Relaxed structures: Imma MgB7(011) on P3121 GeO2(10-10)

2 cells of MgB7(011) on 3 of GeO2(10-10), with [11-1] along [1-21-3]; the film is strained by +4.2% and +2.1% in the plane and −1.2% along its normal. The learned potential PET-MAD placed the film on the substrate, for up to three pairs of terminations. DFT then relaxed up to 6 Å on each side of the interface, with the rest of the substrate held and the rest of the film rigid, and the same atoms of each slab alone.

The interface (168 B, 45 Ge, 24 Mg and 90 O atoms), relaxed in r2SCAN+rVV10:
327
Lattice="4.9275 5.6507 0 -9.855 5.6507 0 0 0 51.84" pbc="T T F"
O -0.936 3.279 6.626
O -5.864 8.929 6.626
O -0.936 8.929 6.626
O -6.414 6.126 6.66
O -1.487 6.126 6.66
O 3.441 6.126 6.66
Ge -6.486 4.616 7.549
Ge -1.559 4.616 7.549
Ge 3.369 4.616 7.549
Ge -0.784 1.817 7.562
Ge -5.712 7.468 7.562
Ge -0.784 7.468 7.562
O 0.864 1.375 7.911
O -4.063 7.026 7.911
O 0.864 7.026 7.911
O -3.207 4.321 8.04
O 1.721 4.321 8.04
O -3.207 9.972 8.04
Ge -8.94 5.577 8.927
Ge -4.013 5.577 8.927
Ge 0.915 5.577 8.927
O -1.467 2.227 9.101
O -5.634 4.967 9.082
O -0.706 4.967 9.082
O 4.221 4.967 9.082
O -6.394 7.878 9.101
O -1.467 7.878 9.101
O -8.238 6.052 10.432
O -3.311 6.052 10.432
O 1.617 6.052 10.432
Ge -2.273 1.804 10.583
Ge -7.2 7.455 10.583
Ge -2.273 7.455 10.583
O -3.22 3.222 10.93
O 1.708 3.222 10.93
O -3.22 8.873 10.93
O -1.168 1.395 11.886
O -6.095 7.046 11.886
O -1.168 7.046 11.886
O -5.486 4.255 12.237
O -0.559 4.255 12.237
O -5.486 9.906 12.237
Ge -3.827 3.767 12.472
Ge 1.1 3.767 12.472
Ge -3.827 9.418 12.472
Ge -6.291 5.651 12.928
Ge -1.364 5.651 12.928
Ge 3.564 5.651 12.928
O -7.95 5.162 13.162
O -3.022 5.162 13.162
O 1.905 5.162 13.162
O -3.632 2.372 13.514
O 1.296 2.372 13.514
O -3.632 8.023 13.514
O -0.737 0.488 14.482
O -5.665 6.139 14.482
O -0.737 6.139 14.482
Ge 0.264 1.884 14.834
Ge -4.664 7.534 14.834
Ge 0.264 7.534 14.834
O -5.665 3.279 15.185
O -0.737 3.279 15.185
O -5.665 8.93 15.185
O -8.559 7.046 16.153
O -3.632 7.046 16.153
O 1.296 7.046 16.153
O -3.022 4.255 16.505
O 1.905 4.255 16.505
O -3.022 9.906 16.505
Ge -6.291 3.767 16.739
Ge -1.364 3.767 16.739
Ge -6.291 9.418 16.739
Ge -8.755 5.651 17.195
Ge -3.827 5.651 17.195
Ge 1.1 5.651 17.195
O -5.486 5.162 17.43
O -0.559 5.162 17.43
O 4.369 5.162 17.43
O -1.168 2.372 17.782
O -6.095 8.023 17.782
O -1.168 8.023 17.782
O -8.129 6.139 18.749
O -3.201 6.139 18.749
O 1.727 6.139 18.749
Ge -2.2 1.884 19.101
Ge -7.128 7.534 19.101
Ge -2.2 7.534 19.101
O -3.201 3.279 19.453
O 1.727 3.279 19.453
O -3.201 8.93 19.453
O -1.168 1.395 20.42
O -6.095 7.046 20.42
O -1.168 7.046 20.42
O -5.486 4.255 20.772
O -0.559 4.255 20.772
O -5.486 9.906 20.772
Ge -3.827 3.767 21.006
Ge 1.1 3.767 21.006
Ge -3.827 9.418 21.006
Ge -6.32 5.635 21.433
Ge -1.339 5.661 21.481
Ge 3.565 5.66 21.468
O -7.976 5.172 21.678
O -3.001 5.153 21.709
O 1.914 5.153 21.687
O -3.571 2.353 22.037
O -3.583 7.976 21.955
O 1.167 2.425 22.112
O -0.869 0.579 23.046
O -5.711 6.131 22.98
O -0.669 6.145 23.027
Ge -4.667 7.506 23.215
Ge 0.118 1.979 23.436
Ge 0.424 7.459 23.426
O -5.663 8.943 23.508
O -5.423 3.281 23.726
O -0.868 3.391 23.917
O 1.23 1.42 24.628
O -3.722 7.06 24.587
O 1.395 7.064 24.832
O -2.827 10.084 24.822
O 1.992 4.311 25.081
Ge -6.271 9.283 25.091
Ge -6.166 3.864 25.173
Ge -1.263 3.846 25.564
Ge -8.491 5.75 25.786
O -6.175 7.784 26.049
O -5.166 10.386 26
O -5.332 5.131 26.067
Ge 1.647 5.781 26.1
Ge -4.557 6.771 26.115
O -2.818 4.399 26.208
O -0.326 5.29 26.292
O -0.879 2.337 26.392
O -1.04 8.194 26.371
Mg -4.419 3.381 27.572
B -1.901 8.054 27.585
B -5.295 10.296 27.583
B -2.555 4.765 27.702
B -0.899 5.568 27.657
B -3.683 7.534 27.748
B -1.149 2.168 27.764
B -8.427 6.138 27.775
B 3.071 5.434 27.997
Mg -6.774 8.143 27.976
B 0.729 1.964 28.214
B -3.935 5.798 28.307
B -0.325 0.677 28.433
B -2.32 6.469 28.361
B -4.503 8.935 28.507
B -2.089 3.298 28.652
B -7.311 5.318 28.837
B -1.65 9.293 28.811
B 0.112 5.17 28.916
B 0.806 3.521 28.952
B 1.86 4.992 29.133
B -5.458 5.141 29.138
B -3.194 9.565 29.615
B -0.742 3.863 29.747
Mg -1.846 1.589 30.087
B -3.889 2.417 30.054
B -5.286 3.532 30.051
B 0.888 6.248 30.068
B -6.504 6.289 30.096
B 2.105 3.493 30.15
Mg -4.226 7.355 30.157
B -6.351 8.061 30.182
Mg -5.449 10.134 30.206
B 0.311 0.953 30.34
Mg -2.978 4.518 30.271
B -2.039 6.647 30.271
B -1.955 8.458 30.416
B 0.478 2.762 30.528
B -8.111 5.549 30.461
B -0.691 5.527 30.492
B -5.265 5.184 30.92
B 2.132 5.163 30.919
B -0.477 3.994 31.544
B -2.943 9.637 31.476
B -6.062 3.768 31.726
B -6.839 5.52 31.74
B -3.32 2.667 31.757
B 1.337 3.752 31.772
B 0.572 5.526 31.752
B -3.882 5.814 31.83
B 3.531 5.814 31.81
B -5.773 8.323 31.791
B -1.763 3.381 32.534
B -4.227 9.032 32.534
B -2.163 1.547 32.648
B -4.627 7.198 32.648
Mg 0.602 1.12 32.738
B -3.359 4.297 32.651
Mg -1.862 6.771 32.738
B -5.823 9.948 32.651
B -4.756 3.069 32.8
B 2.635 3.069 32.8
B -6.458 6.981 32.788
B 0.933 6.981 32.788
B -1.534 2.426 34.063
B -2.299 4.168 34.071
Mg -6.916 4.428 34.115
Mg 0.475 4.428 34.115
B -3.997 8.077 34.063
B -4.763 9.819 34.071
B -4.126 3.95 34.213
B 3.265 3.951 34.213
B -5.398 6.854 34.21
B 1.993 6.855 34.21
B -6.992 7.767 34.327
B 0.399 7.767 34.327
B -4.939 5.332 35.042
B 2.453 5.332 35.042
B -0.259 1.724 35.142
B -2.965 2.83 35.08
B -9.342 5.621 35.14
B -1.951 5.621 35.14
B -2.722 7.374 35.142
B -5.428 8.481 35.08
B -8.297 7.155 35.355
B -0.906 7.156 35.355
B -3.502 5.974 36.006
B 3.889 5.974 36.006
B 0.604 2.731 36.358
B -6.595 4.558 36.4
B 0.797 4.558 36.4
B -8.052 5.624 36.37
B -0.661 5.624 36.37
B -1.86 8.382 36.358
Mg -4.524 3.812 36.587
Mg 2.867 3.812 36.587
Mg -5.754 6.638 36.587
Mg 1.637 6.638 36.587
B -0.998 2.002 36.809
B -2.454 3.064 36.774
B -2.262 4.896 36.818
B -3.462 7.652 36.809
B -4.918 8.715 36.774
B -4.726 10.547 36.818
B -8.01 7.298 37.171
B -0.619 7.298 37.171
B -0.752 0.472 37.822
B -3.216 6.123 37.822
B 0.292 2.006 38.035
B -8.789 5.901 38.04
B -1.398 5.901 38.04
B -2.171 7.656 38.035
B -6.081 4.796 38.096
B 1.31 4.796 38.096
B -6.575 7.941 38.133
B 0.816 7.941 38.133
B -4.517 5.508 38.85
B 2.874 5.508 38.85
B -4.917 3.674 38.964
B 2.474 3.674 38.964
B -6.113 6.424 38.967
B 1.278 6.424 38.967
Mg -2.152 3.247 39.054
B 0.642 3.457 39.105
B -7.51 5.196 39.116
B -0.119 5.196 39.116
Mg -4.616 8.898 39.054
B -1.822 9.108 39.105
Mg 0.184 0.904 40.431
B -4.288 4.553 40.38
B 3.103 4.553 40.38
B -5.054 6.295 40.388
B 2.337 6.295 40.388
Mg -2.279 6.555 40.431
B -5.689 3.331 40.526
B 1.702 3.331 40.526
B -6.88 6.077 40.529
B 0.511 6.077 40.529
B -7.283 4.244 40.643
B 0.109 4.244 40.643
B -2.231 2.111 41.435
B -2.994 3.845 41.441
B -5.727 4.952 41.384
B 1.664 4.952 41.384
B -7.71 7.436 41.384
B -0.319 7.436 41.384
B -4.694 7.761 41.435
B -5.457 9.496 41.441
B -1.169 3.639 41.685
B -3.632 9.29 41.685
B -3.793 2.449 42.306
B -6.257 8.1 42.306
B 0.528 1.032 42.659
B -0.926 2.102 42.681
B -2.137 4.848 42.685
B -1.936 6.683 42.659
B -3.39 7.752 42.681
B -4.601 10.499 42.685
Mg 1.386 3.142 42.977
B -5.1 5.232 42.986
B 2.292 5.232 42.986
Mg -7.236 5.912 42.961
Mg 0.156 5.912 42.961
Mg -1.078 8.793 42.977
B -3.728 4.115 43.103
B -4.994 7.04 43.092
B 2.397 7.04 43.092
B -6.191 9.766 43.103
B -0.917 3.746 43.52
B -3.381 9.397 43.52
B -3.52 2.58 44.148
B -5.984 8.231 44.148
B 1.034 1.251 44.409
B -1.708 2.377 44.351
B -2.457 4.09 44.356
B -1.43 6.902 44.409
B -4.172 8.027 44.351
B -4.921 9.741 44.356
B -6.944 4.375 44.714
B 0.448 4.375 44.714
B -7.351 7.562 45.034
B 0.04 7.562 45.034
Mg -4.669 5.607 45.157
Mg 2.723 5.607 45.157
B -7.704 5.851 45.248
B -0.313 5.851 45.248
B -0.422 1.562 45.285
B 0.95 2.784 45.251
B -9.591 5.613 45.262
B -2.199 5.613 45.262
B -2.886 7.213 45.285
B -1.514 8.435 45.251

The strained slab of Imma MgB7(011) alone (168 B and 24 Mg atoms), relaxed in r2SCAN+rVV10:
192
Lattice="4.9275 5.6507 0 -9.855 5.6507 0 0 0 30.72" pbc="T T F"
B -1.596 1.777 6.634
B -2.493 5.066 6.61
B -1.146 6.226 6.624
B -3.665 7.564 6.637
B -1.777 7.8 6.64
B -5.353 10.546 6.581
Mg -5.976 7.403 6.68
Mg 0.715 7.65 6.713
B -8.744 5.335 6.831
B 3.089 5.772 6.762
B -0.213 2.631 6.879
B -4.076 5.901 6.904
B -1.969 3.418 7.163
B -4.41 9.145 7.211
B -0.243 0.858 7.386
B 0.757 3.771 7.622
B -7.231 5.294 7.594
B -2.553 6.57 7.601
B -1.54 9.269 7.604
B 0.047 5.452 7.664
B -5.433 5.162 7.821
B 1.828 5.176 7.811
B -3.111 9.65 8.403
B -0.718 4.061 8.453
B 2.082 3.632 8.811
B -6.478 6.36 8.841
B -5.257 3.636 8.863
Mg -3.032 4.638 8.926
B 0.889 6.365 8.898
B -6.42 8.161 8.946
Mg -5.503 10.284 8.948
Mg -1.778 1.82 9.011
B -3.96 2.489 9.037
Mg -4.201 7.515 9.021
B 0.371 1.109 9.145
B 0.515 2.924 9.276
B -8.065 5.672 9.26
B -0.72 5.689 9.339
B -2.139 6.732 9.323
B -1.909 8.537 9.287
B 2.147 5.292 9.64
B -5.211 5.318 9.659
B -0.456 4.12 10.296
B -2.908 9.779 10.269
B -6.007 3.922 10.516
B 1.375 3.909 10.508
B 0.606 5.64 10.538
B -6.776 5.65 10.509
B -3.257 2.814 10.584
B 3.562 5.932 10.581
B -3.795 5.956 10.583
B -5.746 8.457 10.563
B -1.73 3.513 11.317
B -4.193 9.163 11.317
B -2.13 1.679 11.431
B -3.325 4.428 11.434
B -4.593 7.329 11.431
B -5.789 10.079 11.434
Mg 0.635 1.251 11.521
Mg -1.828 6.902 11.521
B -4.722 3.2 11.583
B 2.669 3.2 11.583
B -6.425 7.112 11.571
B 0.966 7.112 11.571
B -1.5 2.558 12.846
B -3.964 8.208 12.846
B -2.266 4.299 12.854
Mg -6.883 4.559 12.898
Mg 0.509 4.559 12.898
B -4.73 9.95 12.854
B -4.093 4.082 12.995
B 3.299 4.082 12.995
B -5.365 6.986 12.993
B 2.027 6.986 12.993
B -6.958 7.899 13.11
B 0.433 7.899 13.11
B -4.905 5.463 13.825
B 2.486 5.464 13.825
B -0.225 1.855 13.924
B -2.931 2.961 13.863
B -9.309 5.752 13.923
B -1.918 5.752 13.923
B -2.689 7.505 13.924
B -5.395 8.612 13.863
B -8.264 7.287 14.138
B -0.872 7.287 14.138
B -3.468 6.105 14.789
B 3.923 6.105 14.789
B 0.637 2.862 15.141
B -1.826 8.513 15.141
B -6.561 4.689 15.183
B 0.83 4.689 15.183
B -8.019 5.755 15.153
B -0.627 5.755 15.153
Mg -4.491 3.943 15.37
Mg 2.9 3.943 15.37
Mg -5.72 6.769 15.37
Mg 1.671 6.769 15.37
B -0.964 2.133 15.592
B -2.421 3.196 15.557
B -2.228 5.027 15.601
B -3.428 7.784 15.592
B -4.885 8.846 15.557
B -4.692 10.678 15.601
B -7.976 7.429 15.953
B -0.585 7.429 15.953
B -0.718 0.604 16.605
B -3.182 6.254 16.605
B 0.326 2.137 16.818
B -8.756 6.032 16.823
B -1.365 6.032 16.823
B -2.138 7.788 16.818
B -4.078 2.421 16.916
B -6.047 4.927 16.879
B 1.344 4.927 16.879
B -6.542 8.072 16.916
B -4.484 5.639 17.633
B 2.907 5.639 17.633
B -4.884 3.805 17.747
B 2.507 3.806 17.747
B -6.08 6.555 17.75
B 1.311 6.555 17.75
Mg -2.119 3.378 17.837
Mg -4.583 9.029 17.837
B 0.676 3.588 17.887
B -7.476 5.327 17.899
B -0.085 5.327 17.899
B -1.788 9.239 17.887
Mg 0.218 1.035 19.214
B -4.254 4.684 19.163
B 3.137 4.685 19.163
B -5.02 6.426 19.17
B 2.371 6.426 19.17
Mg -2.246 6.686 19.214
B -5.655 3.462 19.309
B 1.736 3.462 19.309
B -6.847 6.209 19.312
B 0.544 6.209 19.312
B -7.249 4.375 19.426
B 0.142 4.375 19.426
B -2.197 2.242 20.218
B -2.96 3.976 20.224
B -5.693 5.083 20.166
B 1.698 5.083 20.166
B -7.677 7.567 20.166
B -0.285 7.567 20.166
B -4.661 7.893 20.218
B -5.424 9.627 20.224
B -1.135 3.77 20.468
B -3.599 9.421 20.468
B -3.759 2.58 21.089
B -6.223 8.231 21.089
B 0.561 1.163 21.442
B -1.903 6.814 21.442
B -0.892 2.233 21.464
B -2.103 4.979 21.468
B -3.356 7.883 21.464
B -4.567 10.63 21.468
Mg -7.202 6.043 21.744
Mg 0.189 6.043 21.744
Mg 1.419 3.273 21.76
B -5.066 5.364 21.769
B 2.325 5.364 21.769
Mg -1.045 8.924 21.76
B -2.497 1.52 21.875
B -3.694 4.246 21.886
B 3.697 4.246 21.886
B -4.961 7.171 21.875
B -0.884 3.877 22.303
B -3.348 9.528 22.303
B -3.487 2.711 22.931
B -5.951 8.362 22.931
B -1.675 2.508 23.134
B -2.424 4.222 23.139
B -4.138 8.159 23.134
B -4.887 9.872 23.139
B 1.068 1.382 23.192
B -1.396 7.033 23.192
B -6.91 4.506 23.497
B 0.481 4.506 23.497
B -7.318 7.693 23.817
B 0.073 7.693 23.817
Mg -4.635 5.738 23.94
Mg 2.756 5.738 23.94
B 0.983 2.915 24.034
B -9.557 5.744 24.045
B -2.166 5.744 24.045
B -7.671 5.982 24.031
B -0.28 5.982 24.031
B -1.481 8.566 24.034
B -0.389 1.694 24.067
B -2.853 7.344 24.067

The interface (168 B, 45 Ge, 24 Mg and 90 O atoms), relaxed in r2SCAN+rVV10:
327
Lattice="4.9275 5.6507 0 -9.855 5.6507 0 0 0 53.76" pbc="T T F"
O 1.283 1.756 7.278
O -3.645 7.407 7.278
O 1.282 7.407 7.278
O -3.048 4.441 7.682
O 1.879 4.442 7.682
O -3.048 10.092 7.682
Ge -8.735 6.028 8.159
Ge -3.807 6.028 8.159
Ge 1.12 6.028 8.159
Ge -6.495 4.082 8.419
Ge -1.567 4.082 8.419
Ge 3.36 4.082 8.419
O -5.455 5.41 8.532
O -0.527 5.41 8.532
O 4.401 5.41 8.532
O -1.136 2.586 9.112
O -6.064 8.236 9.112
O -1.136 8.236 9.112
O -8.028 6.108 9.835
O -3.101 6.108 9.835
O 1.827 6.108 9.835
Ge -2.217 1.862 10.329
Ge -7.145 7.513 10.329
Ge -2.217 7.513 10.329
O -3.201 3.269 10.694
O 1.727 3.269 10.694
O -3.201 8.92 10.694
O -1.175 1.383 11.639
O -6.102 7.033 11.639
O -1.175 7.033 11.639
O -5.481 4.265 11.997
O -0.553 4.265 11.997
O -5.481 9.915 11.997
Ge -3.828 3.767 12.245
Ge 1.099 3.767 12.245
Ge -3.828 9.418 12.245
Ge -6.291 5.651 12.695
Ge -1.364 5.651 12.695
Ge 3.564 5.651 12.695
O -7.95 5.162 12.929
O -3.022 5.162 12.929
O 1.905 5.162 12.929
O -3.632 2.372 13.281
O 1.296 2.372 13.281
O -3.632 8.023 13.281
O -0.737 0.488 14.248
O -5.665 6.139 14.248
O -0.737 6.139 14.248
Ge 0.264 1.884 14.6
Ge -4.664 7.534 14.6
Ge 0.264 7.534 14.6
O -5.665 3.279 14.952
O -0.737 3.279 14.952
O -5.665 8.93 14.952
O -8.559 7.046 15.92
O -3.632 7.046 15.92
O 1.296 7.046 15.92
O -3.022 4.255 16.271
O 1.905 4.255 16.271
O -3.022 9.906 16.271
Ge -6.291 3.767 16.506
Ge -1.364 3.767 16.506
Ge -6.291 9.418 16.506
Ge -8.755 5.651 16.962
Ge -3.827 5.651 16.962
Ge 1.1 5.651 16.962
O -5.486 5.162 17.196
O -0.559 5.162 17.196
O 4.369 5.162 17.196
O -1.168 2.372 17.548
O -6.095 8.023 17.548
O -1.168 8.023 17.548
O -8.129 6.139 18.516
O -3.201 6.139 18.516
O 1.727 6.139 18.516
Ge -2.2 1.884 18.868
Ge -7.128 7.534 18.868
Ge -2.2 7.534 18.868
O -3.201 3.279 19.219
O 1.727 3.279 19.219
O -3.201 8.93 19.219
O -1.168 1.395 20.187
O -6.095 7.046 20.187
O -1.168 7.046 20.187
O -5.486 4.255 20.539
O -0.559 4.255 20.539
O -5.486 9.906 20.539
Ge -3.827 3.767 20.773
Ge 1.1 3.767 20.773
Ge -3.827 9.418 20.773
Ge -6.291 5.651 21.23
Ge -1.364 5.651 21.23
Ge 3.564 5.651 21.23
O -7.95 5.162 21.464
O -3.022 5.162 21.464
O 1.905 5.162 21.464
O -3.632 2.372 21.816
O 1.296 2.372 21.816
O -3.632 8.023 21.816
O -0.73 0.498 22.78
O -5.696 6.165 22.783
O -0.778 6.176 22.784
Ge -4.731 7.59 23.108
Ge 0.246 7.551 23.126
Ge 0.311 1.857 23.155
O -0.538 3.379 23.349
O -5.68 3.322 23.456
O -5.72 8.929 23.622
O -2.894 4.379 24.326
O 1.285 7.019 24.417
O -3.721 7.087 24.422
O -8.568 6.98 24.519
Ge -1.314 3.817 24.834
O 1.903 4.235 24.926
Ge -6.336 3.693 25.032
O -3.031 9.942 25.046
Ge -3.782 5.556 25.231
Ge -6.321 9.336 25.227
Ge 1.119 5.673 25.515
O -1.207 2.326 25.715
O -0.553 5.145 25.748
Ge -8.828 5.689 25.678
O -5.37 4.976 25.793
O -1.216 7.824 25.848
O 4.331 5.112 25.891
O -6.179 8.027 26.344
O -3.212 6.012 26.814
O -3.459 3.361 26.993
O 1.787 6.246 27.044
Ge -2.195 2.237 27.197
O -8.259 6.204 27.273
Ge -1.804 7.042 27.291
Mg -4.465 4.657 27.943
Ge -6.357 7.065 27.871
O -3.038 8.474 27.943
O 1.366 3.567 28.103
B -8.418 6.318 28.794
B 0.189 3.538 28.938
Mg 1.902 5.422 28.856
B -2.061 9.234 28.931
B -1.28 2.145 28.966
B -3.795 7.801 28.978
B 1.947 2.573 29.096
B -1.102 6.434 29.088
B -0.607 0.57 29.315
B -0.674 8.314 29.305
B -2.936 6.279 29.477
B 0.344 1.875 29.685
B -7.615 5.014 29.715
B -0.338 4.966 29.784
B -4.895 8.62 30.005
B -5.636 10.288 30.026
B -2.393 2.955 30.051
B -3.165 4.658 30.116
B -2.004 7.537 30.052
B -6.687 8.812 30.246
B -4.224 3.196 30.273
B -4.064 9.976 30.8
B -1.617 4.321 30.89
B -3.24 1.946 31.237
B -5.701 7.585 31.227
B -4.474 4.686 31.295
B 2.936 4.678 31.261
B -5.856 5.797 31.263
B 1.557 5.786 31.278
Mg -7.933 6.531 31.328
Mg 0.662 3.681 31.376
Mg -0.515 6.499 31.427
Mg -1.814 9.402 31.404
B -0.219 1.563 31.508
B 4.541 5.413 31.637
B -2.731 7.193 31.555
B -4.118 8.331 31.65
B -1.635 2.657 31.668
B -2.868 5.387 31.711
B -4.471 3.029 32.077
B -6.949 8.672 32.063
B -1.879 4.191 32.707
B -4.338 9.858 32.662
B -2.922 2.66 32.923
B -3.698 4.408 32.946
B 3.698 4.429 32.907
B -6.434 5.536 32.942
B 0.971 5.516 32.946
B -5.396 8.33 32.9
B 1.509 2.374 32.983
B -0.894 8.063 33.036
B -7.987 4.811 33.709
B -0.596 4.811 33.709
B -6.391 3.895 33.826
B 1 3.895 33.826
B -7.587 6.645 33.823
B -0.196 6.645 33.823
Mg -0.497 1.421 33.913
Mg -2.961 7.072 33.913
B -4.994 5.123 33.975
B 2.397 5.123 33.975
B -5.755 6.862 33.963
B 1.636 6.862 33.963
B -0.059 4.024 35.246
B -8.216 5.766 35.238
B -0.825 5.766 35.238
B -2.523 9.675 35.246
Mg -2.834 3.764 35.29
Mg -5.298 9.415 35.29
B -5.624 4.242 35.388
B 1.767 4.242 35.388
B -6.816 6.988 35.385
B 0.576 6.988 35.385
B -5.222 6.076 35.502
B 2.17 6.076 35.502
B -4.811 2.86 36.217
B -7.275 8.511 36.217
B 0.364 0.818 36.316
B -0.408 2.571 36.315
B -6.785 5.362 36.255
B 0.606 5.362 36.255
B -2.1 6.469 36.316
B -2.871 8.222 36.315
B -1.453 1.037 36.53
B -3.917 6.687 36.53
B 1.143 2.218 37.181
B -1.321 7.869 37.181
B -1.698 2.568 37.545
B -2.962 5.461 37.533
B 4.429 5.461 37.533
B -4.162 8.219 37.545
B -3.156 3.634 37.575
B -5.619 9.285 37.575
Mg -5.226 4.38 37.762
Mg 2.166 4.381 37.762
Mg -6.46 7.205 37.762
Mg 0.932 7.205 37.762
B -7.296 5.128 37.949
B 0.096 5.128 37.949
B -0.097 3.296 37.993
B -8.752 6.191 37.984
B -1.361 6.191 37.984
B -2.561 8.947 37.993
B -4.204 6.545 38.346
B 3.188 6.545 38.346
B 0.857 2.069 38.997
B -1.607 7.72 38.997
B -0.187 0.536 39.21
B -0.961 2.291 39.215
B -2.651 6.186 39.21
B -3.424 7.942 39.215
B -3.669 3.397 39.271
B -5.638 5.902 39.308
B 1.753 5.902 39.308
B -6.133 9.047 39.271
B 2.159 2.684 40.025
B -0.305 8.335 40.025
B -4.833 4.518 40.139
B 2.559 4.518 40.139
B -6.1 7.419 40.142
B 1.291 7.419 40.142
Mg -7.598 4.945 40.229
Mg -0.206 4.945 40.229
B -2.24 2.996 40.291
B -3.001 4.735 40.279
B -4.704 8.647 40.291
B -5.465 10.386 40.279
Mg -0.08 1.637 41.606
B -5.462 3.639 41.554
B 1.929 3.639 41.554
Mg -2.543 7.288 41.606
B -7.16 7.548 41.562
B 0.231 7.548 41.562
B -2.87 2.115 41.704
B -4.061 4.861 41.701
B 3.33 4.861 41.701
B -5.333 7.765 41.704
B -2.467 3.949 41.818
B -4.931 9.599 41.818
B -4.023 3.24 42.559
B -6.756 4.347 42.616
B 0.635 4.347 42.616
B -7.519 6.082 42.61
B -0.128 6.082 42.61
B -4.503 6.407 42.559
B 2.888 6.407 42.559
B -6.487 8.891 42.559
B -1.19 4.553 42.86
B -3.654 10.204 42.86
B -5.957 5.743 43.481
B 1.434 5.743 43.481
B -0.423 1.51 43.834
B -2.886 7.16 43.834
B -0.222 3.344 43.86
B -8.824 6.091 43.856
B -1.433 6.091 43.856
B -2.686 8.995 43.86
Mg -2.514 2.28 44.136
Mg -4.978 7.931 44.136
B -4.65 2.96 44.161
Mg -3.744 5.05 44.152
Mg 3.647 5.05 44.152
B -7.114 8.611 44.161
B -6.022 4.077 44.278
B 1.369 4.077 44.278
B -7.22 6.803 44.267
B 0.172 6.803 44.267
B -1.441 4.446 44.695
B -3.905 10.097 44.695
B -6.23 5.612 45.323
B 1.162 5.612 45.323
B 0.098 4.102 45.531
B -8.042 5.816 45.526
B -0.651 5.816 45.526
B -2.365 9.752 45.531
B -0.929 1.291 45.584
B -3.393 6.941 45.584
B -2.806 3.818 45.889
B -5.27 9.468 45.889
B -4.862 6.281 46.209
B 2.529 6.281 46.209
Mg -7.545 8.236 46.332
Mg -0.154 8.236 46.332
B -2.046 2.341 46.423
B -0.16 2.579 46.437
B -3.308 5.408 46.426
B 4.083 5.408 46.426
B -4.51 7.992 46.423
B -2.623 8.23 46.437
B 0.527 0.979 46.459
B -1.936 6.63 46.459
